Relaxed structures: Im-3m Mo(100) on Pm-3m CoAl(100)

4 cells of Mo(100) on 5 of CoAl(100), with [010] along [012]; the film is strained by +0.0% and +0.0% in the plane and +0.1% along its normal. The learned potential PET-MAD placed the film on the substrate, for up to three pairs of terminations. DFT then relaxed up to 6 Å on each side of the interface, with the rest of the substrate held and the rest of the film rigid, and the same atoms of each slab alone.

The interface (Al25Co25Mo32), relaxed in r2SCAN+rVV10:
82
Lattice="2.8165 5.633 0 -5.633 2.8165 0 0 0 38.4" pbc="T T F"
Al -1.41 1.409 6.611
Al -4.226 4.226 6.611
Al -1.41 4.226 6.611
Al 1.407 4.226 6.611
Al -1.41 7.043 6.611
Co -2.817 2.816 7.935
Co 0 2.816 7.935
Co -2.817 5.632 7.935
Co 0 5.633 7.935
Co 2.816 5.633 7.935
Al -1.409 1.408 9.389
Al -4.225 4.224 9.389
Al -1.409 4.224 9.389
Al 1.408 4.224 9.389
Al -1.409 7.041 9.389
Co -5.632 2.817 10.78
Co -2.816 2.817 10.78
Co 0.001 2.817 10.78
Co -2.816 5.633 10.78
Co 0.001 5.633 10.78
Al -1.408 1.408 12.182
Al -4.225 4.225 12.182
Al -1.408 4.225 12.182
Al 1.408 4.225 12.182
Al -1.408 7.041 12.182
Co 0 0 13.59
Co -2.816 2.817 13.59
Co 0 2.817 13.59
Co -2.816 5.633 13.59
Co 0 5.633 13.59
Al -1.413 1.409 15.006
Al -4.226 4.22 15.006
Al -1.407 4.23 15.006
Al 1.413 4.224 15.006
Al -1.408 7.041 15.021
Co -2.816 2.831 16.411
Co 0 2.817 16.392
Co -2.817 5.619 16.411
Co 0.015 5.633 16.411
Co 2.802 5.633 16.411
Al -1.396 1.475 17.85
Al -4.292 4.237 17.85
Al -1.341 4.214 17.851
Al 1.397 4.159 17.85
Al -1.408 7.042 17.875
Co -2.839 2.926 19.172
Co -2.795 5.524 19.173
Co 2.708 5.611 19.174
Co 0.11 5.656 19.174
Co 0 2.817 19.47
Mo -1.986 1.724 20.957
Mo -4.535 3.649 20.956
Mo -1.097 4.805 20.957
Mo -3.646 6.729 20.957
Mo 0 2.819 22.464
Mo -1.408 7.044 22.514
Mo -2.816 4.228 22.654
Mo 1.408 5.635 22.652
Mo -2.103 2.105 24.155
Mo -4.918 3.533 24.155
Mo -0.714 4.922 24.155
Mo -3.53 6.35 24.155
Mo 0 2.819 25.676
Mo -2.816 4.228 25.713
Mo 1.408 5.636 25.712
Mo -1.408 7.044 25.682
Mo -2.113 2.115 27.291
Mo -4.929 3.523 27.291
Mo -0.704 4.932 27.291
Mo -3.521 6.34 27.291
Mo 0.001 2.821 28.824
Mo -2.815 4.229 28.824
Mo 1.41 5.638 28.824
Mo -1.407 7.046 28.824
Mo -2.109 2.116 30.484
Mo -4.926 3.524 30.484
Mo -0.701 4.932 30.484
Mo -3.518 6.34 30.484
Mo 0.011 2.823 31.837
Mo -2.806 4.231 31.837
Mo 1.419 5.64 31.837
Mo -1.398 7.048 31.837

The strained slab of Im-3m Mo(100) alone (Mo32), relaxed in r2SCAN+rVV10:
32
Lattice="2.8165 5.633 0 -5.633 2.8165 0 0 0 24" pbc="T T F"
Mo -2.112 2.12 6.653
Mo -4.928 3.528 6.653
Mo -0.703 4.936 6.653
Mo -3.52 6.345 6.653
Mo -0.002 2.824 8.022
Mo -2.818 4.232 8.022
Mo 1.407 5.64 8.022
Mo -1.41 7.048 8.022
Mo -2.114 2.119 9.684
Mo -4.931 3.528 9.684
Mo -0.706 4.936 9.684
Mo -3.522 6.344 9.684
Mo -0.002 2.824 11.184
Mo -2.818 4.232 11.184
Mo 1.406 5.64 11.184
Mo -1.41 7.048 11.184
Mo -2.115 2.119 12.799
Mo -4.931 3.528 12.799
Mo -0.707 4.936 12.799
Mo -3.523 6.344 12.799
Mo -0.001 2.825 14.332
Mo -2.817 4.234 14.332
Mo 1.408 5.642 14.332
Mo -1.409 7.05 14.332
Mo -2.112 2.12 15.991
Mo -4.928 3.528 15.991
Mo -0.703 4.936 15.991
Mo -3.52 6.345 15.991
Mo 0.009 2.827 17.345
Mo -2.808 4.236 17.345
Mo 1.417 5.644 17.345
Mo -1.4 7.052 17.345
